Relaxed surfaces of Ti6N5 (C2/m)

Miller indices refer to the conventional cell with roughly a = 5.2 Å, b = 8.9 Å, c = 5.2 Å, beta = 109.6°. A slab's termination, or an adsorbate's site, needn't be the most stable one. Unless it was free, the lattice is the bulk crystal's, which may come from another functional.

A (131) slab (25 N and 30 Ti atoms), relaxed in PBEsol:
55
Lattice="6.641 0 0 2.6631 7.9812 0 0 0 23.2627" pbc="T T F"
N 5.31 2.685 7.337
N 6.62 6.641 7.341
N 2.686 7.951 7.336
N 2.673 1.329 7.387
N 1.373 4.006 7.376
Ti 4.685 0.671 7.475
Ti 7.253 1.972 7.541
Ti 6.093 4.601 7.513
Ti 8.524 6.083 7.538
Ti 4.737 7.44 7.545
Ti 3.306 3.185 7.552
N 7.301 1.998 9.543
Ti 5.332 2.732 9.55
N 3.324 3.32 9.541
Ti 1.359 3.997 9.467
N 5.992 4.648 9.529
N 8.633 5.988 9.539
Ti 6.623 6.572 9.548
N 4.66 7.323 9.521
Ti 2.71 7.953 9.518
Ti 2.605 1.367 9.573
Ti 3.97 5.307 9.609
Ti 4.695 7.33 11.523
N 0 0 11.631
N 2.647 1.337 11.64
Ti 7.27 1.893 11.637
N 5.322 2.652 11.626
Ti 3.385 3.286 11.613
Ti 5.919 4.696 11.65
N 3.982 5.329 11.637
Ti 2.034 6.088 11.626
N 6.657 6.645 11.622
Ti 4.609 0.651 11.739
Ti 6.594 0.028 13.744
N 4.644 0.658 13.742
Ti 2.681 1.409 13.715
N 0.671 1.993 13.724
Ti 5.335 2.674 13.654
N 3.312 3.334 13.734
N 5.98 4.662 13.722
Ti 3.972 5.249 13.713
N 2.003 5.983 13.719
Ti 6.7 6.614 13.689
Ti 7.946 3.984 13.796
Ti 4.568 0.541 15.718
Ti 0.78 1.898 15.724
Ti 3.211 3.38 15.749
Ti 5.999 4.797 15.711
Ti 2.051 6.009 15.722
Ti 4.619 7.31 15.788
N 6.618 0.03 15.927
N 2.684 1.34 15.922
N 7.931 3.975 15.886
N 3.994 5.296 15.926
N 6.631 6.652 15.876

A (10-1) slab (25 N and 30 Ti atoms), relaxed in PBEsol:
55
Lattice="5.9423 0 0 0 8.9044 0 0 0 23.3324" pbc="T T F"
N 1.483 1.516 7.37
N 4.452 1.473 7.414
N 4.452 4.452 7.377
N 1.483 7.389 7.37
N 4.452 7.432 7.414
Ti 2.948 0 7.53
Ti 5.869 2.889 7.549
Ti 5.869 6.015 7.549
Ti 0.02 0 7.586
Ti 3.033 2.862 7.572
Ti 3.033 6.042 7.572
Ti 4.451 4.452 9.472
N 0 0 9.552
Ti 1.466 1.541 9.555
Ti 4.488 1.544 9.602
N 2.976 2.974 9.569
N 5.94 2.971 9.559
N 2.976 5.93 9.569
N 5.94 5.933 9.559
Ti 1.466 7.363 9.555
Ti 4.488 7.361 9.602
Ti 1.491 4.452 9.673
Ti 0.003 0 11.547
N 1.486 1.472 11.666
N 4.457 1.471 11.666
Ti 0.035 2.9 11.68
Ti 2.937 2.9 11.653
N 1.486 4.452 11.666
Ti 0.035 6.005 11.68
Ti 2.937 6.005 11.653
N 1.486 7.432 11.666
N 4.457 7.433 11.666
Ti 2.969 0 11.785
Ti 4.427 1.544 13.73
Ti 1.482 4.452 13.659
Ti 4.427 7.361 13.73
N 2.972 0 13.78
Ti 1.507 1.541 13.778
N 2.975 2.971 13.774
N 5.939 2.974 13.764
N 2.975 5.933 13.774
N 5.939 5.93 13.764
Ti 1.507 7.363 13.778
Ti 4.464 4.452 13.861
Ti 2.953 0 15.747
Ti 0.024 0 15.803
Ti 3.046 2.889 15.784
Ti 5.881 2.862 15.76
Ti 3.046 6.015 15.784
Ti 5.881 6.042 15.76
N 4.463 1.473 15.919
N 4.463 7.432 15.919
N 1.489 1.516 15.962
N 4.463 4.452 15.955
N 1.489 7.389 15.962

A (13-1) slab (25 N and 30 Ti atoms), relaxed in PBEsol:
55
Lattice="5.9423 0 0 1.4836 7.7229 0 0 0 26.7255" pbc="T T F"
Ti 3.004 3.404 7.535
Ti 4.457 0.877 7.559
Ti 5.918 3.395 7.584
N 2.969 1.688 8.512
N 5.962 1.676 8.495
N 1.502 4.283 8.457
N 4.442 4.323 8.475
N 5.941 6.99 8.552
Ti 5.95 5.312 9.568
Ti 1.52 2.469 9.677
Ti 3.007 0.056 9.801
Ti 5.908 0.095 9.777
Ti 4.443 2.571 9.772
Ti 2.963 5.05 9.764
N 2.957 3.452 10.95
N 1.479 5.999 10.892
N 4.46 6.01 10.902
N 1.492 0.865 10.982
N 4.454 0.851 10.977
Ti 2.928 6.833 12.045
Ti 2.97 1.817 12.11
Ti 5.984 6.793 12.082
Ti 5.947 1.635 12.243
Ti 1.52 4.317 12.213
Ti 4.425 4.364 12.196
N 0 0 13.363
N 1.484 2.58 13.365
N 4.459 2.572 13.375
N 5.942 5.142 13.361
N 2.967 5.15 13.351
Ti 3.001 3.359 14.529
Ti 5.906 3.406 14.512
Ti 1.479 6.088 14.483
Ti 1.442 0.93 14.644
Ti 4.456 5.906 14.615
Ti 4.498 0.89 14.68
N 2.972 6.872 15.748
N 5.934 6.857 15.744
N 2.966 1.713 15.824
N 5.947 1.724 15.833
N 4.469 4.271 15.776
Ti 1.517 7.628 16.949
Ti 4.418 7.667 16.925
Ti 4.463 2.673 16.961
Ti 2.983 5.152 16.954
Ti 5.906 5.254 17.048
Ti 1.476 2.411 17.158
N 1.485 0.732 18.173
N 1.464 6.047 18.231
N 4.457 6.035 18.213
N 2.984 3.4 18.251
N 5.924 3.44 18.269
Ti 1.508 4.328 19.142
Ti 4.422 4.319 19.191
Ti 2.969 6.845 19.166

A (021) slab (20 N and 24 Ti atoms), relaxed in PBEsol:
44
Lattice="5.1511 0 0 0.8536 6.5859 0 0 0 27.1888" pbc="T T F"
Ti 2.364 2.201 7.505
N 1.585 0.468 7.596
Ti 1.669 5.255 8.019
N 0.852 3.246 8.055
Ti 5.1 1.355 8.404
N 5.176 6.02 8.667
Ti 4.4 4.079 8.965
N 3.41 2.222 9.203
Ti 2.685 0.266 9.43
N 2.574 5.023 9.756
Ti 1.754 3.174 10.023
Ti 0.818 5.855 10.668
N 5.139 4.01 10.863
Ti 4.191 2.155 11.16
N 3.434 0.219 11.408
Ti 3.393 4.948 11.59
N 2.578 3.007 11.956
Ti 1.765 1.066 12.303
N 1.716 5.794 12.523
Ti 0.945 3.853 12.73
N 5.146 2.018 13.032
Ti 4.34 0.179 13.276
Ti 3.387 2.831 13.913
N 2.581 0.992 14.157
Ti 2.484 5.742 14.458
N 1.713 3.802 14.666
Ti 0.811 1.944 14.885
N 5.148 0.003 15.232
Ti 5.187 4.647 15.599
N 4.292 2.791 15.781
Ti 3.535 0.855 16.029
N 3.441 5.586 16.325
Ti 2.612 3.741 16.521
Ti 1.675 6.422 17.166
N 0.855 4.573 17.432
Ti 5.042 2.744 17.759
N 4.317 0.788 17.985
Ti 4.181 5.517 18.224
N 3.405 3.576 18.522
Ti 2.627 1.655 18.784
N 2.577 6.349 19.134
Ti 1.76 4.341 19.17
N 0.991 2.542 19.593
Ti 0.211 0.809 19.684

A (15-2) slab (35 N and 42 Ti atoms), relaxed in PBEsol:
77
Lattice="7.8641 0 0 1.6939 9.711 0 0 0 25.9871" pbc="T T F"
Ti 3.391 2.011 7.59
Ti 0.617 2.987 7.782
N 4.433 0.539 8.205
Ti 2.816 4.84 8.227
N 1.686 1.429 8.319
N 6.88 2.467 8.66
N 3.979 3.42 8.825
Ti 2.179 7.697 8.995
N 1.113 4.319 9.098
Ti 7.182 8.84 9.142
Ti 4.484 9.691 9.274
Ti 7.974 0.928 9.511
N 3.34 6.195 9.528
Ti 5.234 1.928 9.597
N 8.384 7.201 9.787
Ti 2.247 2.761 10.001
N 5.644 8.137 10.067
Ti 7.376 3.679 10.26
N 2.825 9.006 10.34
Ti 4.396 4.633 10.487
N 6.176 0.312 10.561
Ti 1.58 5.553 10.608
Ti 6.816 6.633 10.953
N 0.564 2.165 11.086
Ti 4.05 7.507 11.066
N 5.637 3.134 11.27
Ti 8.962 8.503 11.388
N 2.825 4.068 11.553
N 7.861 5.002 11.797
Ti 6.211 9.36 11.754
Ti 1.61 0.559 11.962
N 5.051 5.938 11.991
Ti 6.677 1.524 12.067
Ti 4.008 2.546 12.465
N 7.301 7.831 12.512
Ti 1.227 3.471 12.578
N 4.497 8.743 12.734
Ti 6.149 4.443 12.783
N 0 0 12.994
Ti 3.409 5.268 13.204
N 5.061 0.968 13.253
Ti 8.331 6.24 13.409
N 2.257 1.88 13.475
Ti 5.55 7.165 13.522
Ti 2.881 8.187 13.92
N 4.507 3.773 13.996
Ti 7.948 9.152 14.025
Ti 3.347 0.351 14.233
N 1.697 4.709 14.19
N 6.733 5.643 14.434
Ti 0.596 1.208 14.599
N 3.921 6.577 14.718
Ti 5.508 2.204 14.921
N 8.994 7.546 14.901
Ti 2.742 3.078 15.035
Ti 7.978 4.158 15.38
N 3.382 9.399 15.426
Ti 5.162 5.078 15.5
N 6.733 0.705 15.647
Ti 2.182 6.032 15.728
N 3.914 1.574 15.92
Ti 7.311 6.95 15.986
N 1.174 2.51 16.2
Ti 4.324 7.782 16.39
N 6.218 3.516 16.459
Ti 1.584 8.783 16.476
Ti 5.074 0.02 16.713
Ti 2.376 0.871 16.845
N 8.445 5.392 16.889
Ti 7.379 2.014 16.992
N 5.579 6.291 17.162
N 2.678 7.244 17.327
N 7.872 8.282 17.669
Ti 6.742 4.87 17.76
N 5.125 9.172 17.782
Ti 8.941 6.724 18.206
Ti 6.167 7.7 18.397

A (15-3) slab (45 N and 54 Ti atoms), relaxed in PBEsol with the first 44 atoms held:
99
Lattice="6.641 0 0 1.3297 13.5606 0 0 0 27.3709" pbc="T T F"
Ti 4.617 0.462 11.363
N 3.327 3.915 11.426
Ti 1.923 7.322 11.37
N 7.315 10.696 11.428
N 0 0 11.832
Ti 5.347 3.473 11.768
Ti 2.624 10.088 11.895
N 0.656 2.865 12.235
N 4.643 9.646 12.237
Ti 6.048 6.239 12.294
Ti 3.354 13.098 12.3
Ti 2.585 2.365 12.606
Ti 6.609 9.066 12.599
N 1.336 5.739 12.664
N 5.319 12.519 12.662
Ti 7.338 12.076 13.004
Ti 3.286 5.131 13.131
N 1.992 8.604 13.068
Ti 6.71 1.282 13.529
N 5.305 4.689 13.473
Ti 4.016 8.142 13.536
N 2.648 11.469 13.471
Ti 0.63 4.11 13.835
Ti 4.577 10.969 13.841
N 1.998 0.783 13.9
N 5.981 7.562 13.898
Ti 1.359 7.12 14.24
N 2.654 3.647 14.303
Ti 3.948 0.175 14.367
N 3.31 6.512 14.707
N 7.297 13.293 14.709
Ti 4.678 3.185 14.772
Ti 2.06 9.886 14.765
N 6.643 2.605 15.133
Ti 5.239 6.013 15.077
N 3.99 9.387 15.136
Ti 2.621 12.714 15.071
Ti 2.022 2.163 15.476
N 4.645 12.251 15.539
Ti 5.94 8.779 15.603
N 3.972 1.556 15.943
N 1.318 8.337 15.945
Ti 2.722 4.929 16.001
Ti 6.67 11.789 16.008
Ti 2.088 12.444 7.591
N 3.933 11.938 7.794
N 3.518 1.415 8.288
Ti 5.83 11.479 8.305
N 1.288 10.939 8.453
Ti 5.289 0.796 8.685
Ti 2.813 7.42 8.771
N 0.665 0.319 8.893
N 4.634 6.913 8.999
Ti 3.276 10.429 8.974
Ti 4.007 13.482 9.223
N 5.293 9.948 9.336
Ti 6.521 6.491 9.535
N 1.98 5.958 9.69
Ti 7.33 9.508 9.758
N 5.957 12.793 9.781
Ti 3.447 2.512 9.851
N 5.336 2.066 10.199
Ti 3.97 5.434 10.215
N 2.66 8.852 10.157
Ti 1.277 12.259 10.195
Ti 4.693 8.452 10.497
Ti 0.626 1.462 10.636
N 5.97 4.97 10.583
N 2.659 1.064 10.993
Ti 1.367 4.533 11.02
N 6.629 7.83 10.994
Ti 5.372 11.217 11.082
Ti 5.912 1.037 16.292
N 4.655 4.42 16.378
Ti 3.287 7.714 16.363
N 1.988 11.186 16.363
Ti 4.016 10.769 16.73
N 5.314 7.278 16.791
Ti 6.588 3.796 16.876
N 1.982 3.395 17.215
Ti 0.672 6.813 17.165
N 5.957 10.173 17.229
Ti 4.691 13.551 17.173
Ti 1.203 9.705 17.422
Ti 3.955 2.738 17.619
N 6.648 13.027 17.584
N 2.665 6.285 17.682
Ti 4.765 5.756 17.839
N 5.979 2.303 18.047
Ti 2 12.442 18.041
Ti 1.343 1.817 18.385
N 6.651 5.329 18.378
N 3.954 11.918 18.484
Ti 1.83 4.824 18.6
Ti 5.882 11.503 18.668
N 3.342 1.318 18.921
Ti 5.449 0.748 19.082
N 0.696 0.278 19.573
Ti 3.876 13.384 19.791
